Relaxed surfaces of LaTh (P4/mmm)

Miller indices refer to the conventional cell with roughly a = 3.7 Å, c = 5.2 Å. A slab's termination, or an adsorbate's site, needn't be the most stable one. Unless it was free, the lattice is the bulk crystal's, which may come from another functional.

A (001) slab (3 La and 3 Th atoms), relaxed in r2SCAN with the first 2 atoms held:
6
Lattice="3.5898 0 0 0 3.5898 0 0 0 28.6964" pbc="T T F"
La 0 0 13.043
Th 1.795 1.795 15.654
La 0 0 8.031
Th 1.795 1.795 10.489
La 0 0 18.27
Th 1.795 1.795 20.847

A (101) slab (5 La and 5 Th atoms), relaxed in r2SCAN:
10
Lattice="3.5898 0 0 0 6.3373 0 0 0 27.4734" pbc="T T F"
La 0 6.321 7.846
Th 1.795 3.149 8
Th 1.795 1.136 10.772
La 0 4.35 10.802
La 0 2.27 13.737
Th 1.795 5.439 13.737
La 0 0.191 16.671
Th 1.795 3.404 16.701
Th 1.795 1.392 19.473
La 0 4.558 19.627

A (110) slab (6 La and 6 Th atoms), relaxed in r2SCAN:
12
Lattice="5.0768 0 0 0 5.2226 0 0 0 28.3319" pbc="T T F"
La 0 0 7.779
Th 2.538 2.611 8.019
Th 0 2.611 10.332
La 2.538 0 10.377
La 0 0 12.807
Th 2.538 2.611 12.904
Th 0 2.611 15.428
La 2.538 0 15.525
La 0 0 17.955
Th 2.538 2.611 18
Th 0 2.611 20.313
La 2.538 0 20.552

A (100) slab (8 La and 8 Th atoms), relaxed in r2SCAN:
16
Lattice="3.5898 0 0 0 10.4451 0 0 0 29.9993" pbc="T T F"
Th 1.795 7.834 8.121
La 0 0.145 9.552
La 0 5.078 9.552
Th 1.795 7.834 11.379
Th 1.795 2.611 11.59
La 0 5.354 13.197
La 0 10.314 13.197
Th 1.795 2.611 14.931
Th 1.795 7.834 15.068
La 0 0.131 16.802
La 0 5.091 16.802
Th 1.795 7.834 18.409
Th 1.795 2.611 18.62
La 0 5.367 20.447
La 0 10.3 20.447
Th 1.795 2.611 21.878
